Relaxed structures: P63/mmc BN(0001) on P-3m1 SrMg2N2(10-11)

14 cells of BN(0001) on 3 of SrMg2N2(10-11), with [10-10] along [1-10-1]; the film is strained by +2.6% and −2.1% in the plane and +0.6% along its normal. The learned potential PET-MAD placed the film on the substrate, for up to three pairs of terminations. DFT then relaxed up to 6 Å on each side of the interface, with the rest of the substrate held and the rest of the film rigid, and the same atoms of each slab alone.

The interface (84 B, 42 Mg, 126 N and 21 Sr atoms), relaxed in r2SCAN+rVV10:
273
Lattice="-5.404 -7.0607 0 5.404 -7.0607 0 0 0 51.2" pbc="T T F"
Mg -0.004 -11.346 6.838
Mg -1.805 -4.285 6.838
Mg 1.798 -4.285 6.838
N -1.804 -10.405 7.345
N 1.799 -10.405 7.345
Sr -3.6 -8.206 7.3
Sr 0.003 -8.206 7.3
Sr 3.605 -8.206 7.3
N -0.002 -3.344 7.345
N -0.002 -13.306 7.749
N -1.803 -6.245 7.749
N 1.799 -6.245 7.749
Mg -3.606 -5.318 8.43
Mg -0.003 -5.318 8.43
Mg 3.599 -5.318 8.43
Mg -1.802 -9.897 9.425
Mg 1.8 -9.897 9.425
Mg -0.001 -2.837 9.425
N -3.603 -8.95 10.115
N -0.001 -8.95 10.115
N 3.602 -8.95 10.115
Sr 0 -13.992 10.305
Sr -1.802 -6.932 10.305
Sr 1.801 -6.932 10.305
N -3.603 -4.833 10.484
N 0 -4.833 10.484
N 3.602 -4.833 10.484
Mg -0.001 -10.938 11.123
Mg -1.802 -3.877 11.123
Mg 1.8 -3.877 11.123
Mg -3.603 -8.533 12.257
Mg 0 -8.533 12.257
Mg 3.603 -8.533 12.257
N -1.801 -7.57 12.942
N 1.801 -7.57 12.942
N 0 -0.509 12.942
Sr -3.603 -5.515 13.089
Sr 0 -5.515 13.089
Sr 3.603 -5.515 13.089
N 0 -10.52 13.236
N -1.801 -3.459 13.236
N 1.801 -3.459 13.236
Mg -1.801 -9.557 13.921
Mg 1.801 -9.557 13.921
Mg 0 -2.497 13.921
Mg -1.801 -7.154 15.056
Mg 1.801 -7.154 15.056
Mg 0 -0.094 15.056
N -3.603 -6.191 15.74
N 0 -6.191 15.74
N 3.603 -6.191 15.74
Sr 0 -11.197 15.887
Sr -1.801 -4.136 15.887
Sr 1.801 -4.136 15.887
N -1.801 -9.142 16.034
N 1.801 -9.142 16.034
N 0 -2.081 16.034
Mg -3.603 -8.178 16.719
Mg 0 -8.178 16.719
Mg 3.603 -8.178 16.719
Mg -3.603 -5.776 17.854
Mg 0 -5.776 17.854
Mg 3.603 -5.776 17.854
N 0 -11.873 18.539
N -1.801 -4.812 18.539
N 1.801 -4.812 18.539
Sr -1.801 -9.818 18.686
Sr 1.801 -9.818 18.686
Sr 0 -2.757 18.686
N -3.603 -7.763 18.833
N 0 -7.763 18.833
N 3.603 -7.763 18.833
Mg 0 -13.861 19.518
Mg -1.801 -6.8 19.518
Mg 1.801 -6.8 19.518
Mg 0.001 -11.454 20.654
Mg -1.803 -4.394 20.654
Mg 1.801 -4.393 20.653
N -1.8 -10.502 21.29
N 1.802 -10.503 21.298
N -0.002 -3.442 21.293
Sr -3.604 -8.402 21.465
Sr 0.003 -8.403 21.465
Sr 3.601 -8.403 21.466
N 0.001 -13.459 21.67
N -1.803 -6.398 21.67
N 1.802 -6.398 21.666
Mg -3.604 -5.439 22.346
Mg 0 -5.441 22.34
Mg 3.604 -5.441 22.339
Mg -1.797 -10.016 23.332
Mg 1.803 -10.019 23.348
Mg -0.006 -2.953 23.337
N -3.604 -9.091 24.013
N -0.001 -9.089 24.021
N 3.602 -9.091 24.028
Sr -1.805 -7.138 24.441
Sr 1.799 -7.137 24.445
N -3.605 -4.933 24.432
N 0.002 -4.94 24.415
N 3.604 -4.934 24.411
Sr -0.003 -0.068 24.45
Mg -0.008 -11.047 24.9
Mg -1.793 -4.002 24.9
Mg 1.803 -3.998 24.864
N -0.278 -10.704 27.736
N 2.419 -7.17 27.734
N -1.823 -6.668 27.721
N -1.44 -4.141 27.728
N -0.666 -13.225 27.798
B 0.229 -12.057 27.818
B -1.708 -10.541 27.775
N 2.034 -9.691 27.796
B 0.612 -9.528 27.771
N -2.209 -9.19 27.789
B -3.633 -9.028 27.765
B 2.928 -8.527 27.762
N 0.106 -8.177 27.819
B -1.319 -8.024 27.785
N -4.139 -7.675 27.786
B 0.992 -7.007 27.834
B -3.252 -6.501 27.794
B 3.313 -5.995 27.761
B -0.927 -5.495 27.759
N 2.804 -4.647 27.827
B 1.379 -4.489 27.846
B -2.87 -3.985 27.804
N 0.88 -3.137 27.795
B -0.544 -2.971 27.768
N -1.051 -1.624 27.811
B -0.163 -0.457 27.823
N 0.492 -5.658 27.88
N -3.754 -5.154 27.894
N 0.18 -12.081 31.063
B -0.326 -10.729 31.062
N -1.751 -10.567 31.062
B 1.99 -9.72 31.061
N 0.564 -9.56 31.061
B -2.256 -9.216 31.061
N -3.682 -9.056 31.062
N 2.882 -8.551 31.061
B 0.061 -8.207 31.059
N -1.364 -8.046 31.06
B -4.187 -7.703 31.061
B 2.375 -7.199 31.064
N 0.95 -7.038 31.062
B -1.871 -6.694 31.063
N -3.297 -6.534 31.063
B 4.692 -6.189 31.061
N 3.265 -6.029 31.062
B 0.447 -5.685 31.06
N -0.979 -5.525 31.062
B -3.799 -5.181 31.06
B 2.763 -4.676 31.062
N 1.337 -4.516 31.064
B -1.484 -4.173 31.064
N -2.909 -4.011 31.064
B 0.831 -3.164 31.062
N -0.595 -3.003 31.06
B -1.097 -1.651 31.059
N -0.208 -0.48 31.06
N -0.653 -13.209 34.324
B 0.237 -12.04 34.324
N -0.267 -10.688 34.324
B -1.693 -10.527 34.324
N 2.049 -9.679 34.324
B 0.623 -9.518 34.324
N -2.197 -9.174 34.324
B -3.623 -9.014 34.324
B 2.939 -8.509 34.324
N 0.119 -8.166 34.324
B -1.307 -8.005 34.324
N -4.127 -7.661 34.324
N 2.435 -7.157 34.324
B 1.009 -6.996 34.324
N -1.811 -6.653 34.324
B -3.237 -6.492 34.324
B 3.325 -5.988 34.324
N 0.505 -5.644 34.324
B -0.921 -5.483 34.324
N -3.741 -5.14 34.324
N 2.821 -4.635 34.324
B 1.395 -4.475 34.324
N -1.425 -4.131 34.324
B -2.851 -3.97 34.324
N 0.891 -3.122 34.324
B -0.535 -2.962 34.324
N -1.039 -1.609 34.324
B -0.149 -0.44 34.324
B -0.659 -13.21 37.578
N 0.232 -12.04 37.578
B -0.273 -10.688 37.578
N -1.698 -10.527 37.578
B 2.044 -9.679 37.578
N 0.617 -9.518 37.578
B -2.202 -9.175 37.578
N -3.628 -9.014 37.578
N 2.934 -8.509 37.578
B 0.113 -8.166 37.578
N -1.313 -8.005 37.578
B -4.132 -7.662 37.578
B 2.429 -7.157 37.578
N 1.003 -6.997 37.578
B -1.816 -6.653 37.578
N -3.243 -6.492 37.578
N 3.32 -5.988 37.578
B 0.5 -5.645 37.578
N -0.927 -5.484 37.578
B -3.747 -5.14 37.578
B 2.816 -4.636 37.578
N 1.389 -4.475 37.578
B -1.43 -4.131 37.578
N -2.856 -3.97 37.578
B 0.885 -3.123 37.578
N -0.54 -2.962 37.578
B -1.044 -1.61 37.578
N -0.154 -0.44 37.578
N -0.648 -13.197 40.948
B 0.243 -12.027 40.947
N -0.262 -10.675 40.948
B -1.687 -10.514 40.947
N 2.054 -9.666 40.948
B 0.629 -9.505 40.947
N -2.192 -9.162 40.948
B -3.617 -9.001 40.947
B 2.945 -8.497 40.947
N 0.124 -8.153 40.948
B -1.301 -7.992 40.947
N -4.122 -7.649 40.948
N 2.44 -7.145 40.948
B 1.015 -6.984 40.947
N -1.806 -6.64 40.948
B -3.231 -6.479 40.947
B 3.331 -5.975 40.947
N 0.51 -5.632 40.948
B -0.915 -5.471 40.947
N -3.736 -5.127 40.948
N 2.826 -4.623 40.948
B 1.401 -4.462 40.947
N -1.42 -4.119 40.948
B -2.845 -3.958 40.947
N 0.896 -3.11 40.948
B -0.529 -2.949 40.947
N -1.034 -1.597 40.948
B -0.143 -0.427 40.947
B -0.657 -13.204 44.296
N 0.234 -12.034 44.294
B -0.271 -10.682 44.296
N -1.696 -10.521 44.294
B 2.045 -9.674 44.296
N 0.62 -9.512 44.294
B -2.201 -9.169 44.296
N -3.626 -9.008 44.294
N 2.936 -8.504 44.294
B 0.115 -8.161 44.296
N -1.31 -7.999 44.294
B -4.131 -7.656 44.296
B 2.431 -7.152 44.296
N 1.006 -6.991 44.294
B -1.815 -6.648 44.296
N -3.24 -6.486 44.294
N 3.322 -5.982 44.294
B 0.501 -5.639 44.296
N -0.924 -5.478 44.294
B -3.745 -5.135 44.296
B 2.817 -4.63 44.296
N 1.392 -4.469 44.294
B -1.429 -4.126 44.296
N -2.854 -3.965 44.294
B 0.887 -3.117 44.296
N -0.538 -2.956 44.294
B -1.043 -1.604 44.296
N -0.152 -0.434 44.294

The strained slab of P63/mmc BN(0001) alone (84 B and 84 N atoms), relaxed in r2SCAN+rVV10:
168
Lattice="-5.404 -7.0607 0 5.404 -7.0607 0 0 0 30.24" pbc="T T F"
N -0.671 -13.193 6.777
B 0.219 -12.023 6.777
N -0.286 -10.671 6.778
B -1.711 -10.509 6.777
N 2.03 -9.662 6.777
B 0.605 -9.501 6.778
N -2.215 -9.157 6.777
B -3.64 -8.997 6.778
B 2.921 -8.492 6.778
N 0.1 -8.149 6.777
B -1.325 -7.988 6.777
N -4.145 -7.645 6.777
N 2.416 -7.14 6.777
B 0.991 -6.979 6.778
N -1.83 -6.636 6.777
B -3.254 -6.475 6.777
B 3.308 -5.971 6.777
N 0.486 -5.627 6.777
B -0.939 -5.466 6.778
N -3.76 -5.123 6.777
N 2.802 -4.619 6.777
B 1.377 -4.458 6.778
N -1.444 -4.114 6.777
B -2.869 -3.953 6.779
N 0.873 -3.106 6.777
B -0.552 -2.945 6.778
N -1.058 -1.593 6.777
B -0.166 -0.423 6.777
N 0.172 -12.063 10.122
B -0.332 -10.711 10.122
N -1.758 -10.549 10.122
B 1.984 -9.702 10.122
N 0.558 -9.541 10.122
B -2.263 -9.197 10.122
N -3.688 -9.036 10.122
N 2.874 -8.532 10.122
B 0.054 -8.189 10.122
N -1.372 -8.028 10.122
B -4.192 -7.685 10.122
B 2.37 -7.18 10.122
N 0.944 -7.019 10.122
B -1.877 -6.676 10.122
N -3.302 -6.515 10.122
B 4.686 -6.172 10.123
N 3.26 -6.011 10.123
B 0.439 -5.668 10.121
N -0.987 -5.507 10.122
B -3.807 -5.163 10.123
B 2.756 -4.659 10.122
N 1.33 -4.498 10.123
B -1.49 -4.154 10.122
N -2.916 -3.994 10.122
B 0.826 -3.146 10.123
N -0.6 -2.985 10.122
B -1.104 -1.633 10.122
N -0.214 -0.463 10.122
B 0.18 -12.043 13.491
N -0.324 -10.691 13.491
B -1.75 -10.53 13.491
N 1.992 -9.682 13.491
B 0.566 -9.522 13.491
N -2.254 -9.178 13.491
B -3.68 -9.017 13.491
B 2.882 -8.513 13.491
N 0.062 -8.169 13.491
B -1.364 -8.009 13.491
N -4.184 -7.665 13.491
N 2.378 -7.161 13.491
B 0.952 -7 13.491
N -1.868 -6.656 13.491
B -3.294 -6.496 13.491
N 4.694 -6.152 13.491
B 3.268 -5.991 13.491
N 0.448 -5.648 13.491
B -0.978 -5.487 13.491
N -3.798 -5.143 13.491
N 2.764 -4.639 13.491
B 1.338 -4.478 13.491
N -1.482 -4.135 13.491
B -2.908 -3.974 13.491
N 0.834 -3.126 13.491
B -0.592 -2.965 13.491
N -1.096 -1.613 13.491
B -0.206 -0.444 13.491
N 0.174 -12.043 16.745
B -0.33 -10.691 16.745
N -1.756 -10.53 16.745
B 1.986 -9.683 16.745
N 0.56 -9.522 16.745
B -2.26 -9.178 16.745
N -3.686 -9.018 16.745
N 2.876 -8.513 16.745
B 0.056 -8.17 16.745
N -1.37 -8.009 16.745
B -4.19 -7.665 16.745
B 2.372 -7.161 16.745
N 0.946 -7 16.745
B -1.874 -6.657 16.745
N -3.3 -6.496 16.745
B 4.688 -6.152 16.745
N 3.262 -5.991 16.745
B 0.442 -5.648 16.745
N -0.984 -5.487 16.745
B -3.804 -5.144 16.745
B 2.758 -4.639 16.745
N 1.332 -4.478 16.745
B -1.488 -4.135 16.745
N -2.914 -3.974 16.745
B 0.828 -3.126 16.745
N -0.598 -2.965 16.745
B -1.102 -1.613 16.745
N -0.212 -0.444 16.745
B 0.185 -12.031 20.115
N -0.319 -10.678 20.115
B -1.745 -10.518 20.115
N 1.997 -9.67 20.115
B 0.571 -9.509 20.115
N -2.249 -9.165 20.115
B -3.675 -9.005 20.115
B 2.887 -8.5 20.115
N 0.067 -8.157 20.115
B -1.359 -7.996 20.115
N -4.179 -7.653 20.115
N 2.383 -7.148 20.115
B 0.957 -6.987 20.115
N -1.863 -6.644 20.115
B -3.289 -6.483 20.115
N 4.699 -6.139 20.115
B 3.273 -5.979 20.115
N 0.453 -5.635 20.115
B -0.973 -5.474 20.115
N -3.793 -5.131 20.115
N 2.769 -4.627 20.115
B 1.343 -4.465 20.115
N -1.477 -4.122 20.115
B -2.903 -3.961 20.115
N 0.839 -3.114 20.115
B -0.587 -2.953 20.115
N -1.091 -1.601 20.115
B -0.201 -0.431 20.115
N 0.176 -12.038 23.461
B -0.328 -10.686 23.463
N -1.754 -10.525 23.461
B 1.988 -9.677 23.463
N 0.562 -9.516 23.461
B -2.258 -9.173 23.463
N -3.684 -9.012 23.461
N 2.878 -8.507 23.461
B 0.058 -8.164 23.463
N -1.368 -8.003 23.461
B -4.188 -7.66 23.463
B 2.374 -7.155 23.463
N 0.948 -6.994 23.461
B -1.872 -6.651 23.463
N -3.298 -6.49 23.461
B 4.69 -6.147 23.463
N 3.264 -5.986 23.461
B 0.444 -5.643 23.463
N -0.982 -5.481 23.461
B -3.802 -5.138 23.463
B 2.76 -4.634 23.463
N 1.334 -4.473 23.461
B -1.486 -4.13 23.463
N -2.912 -3.968 23.461
B 0.83 -3.121 23.463
N -0.596 -2.96 23.461
B -1.1 -1.608 23.463
N -0.21 -0.438 23.461
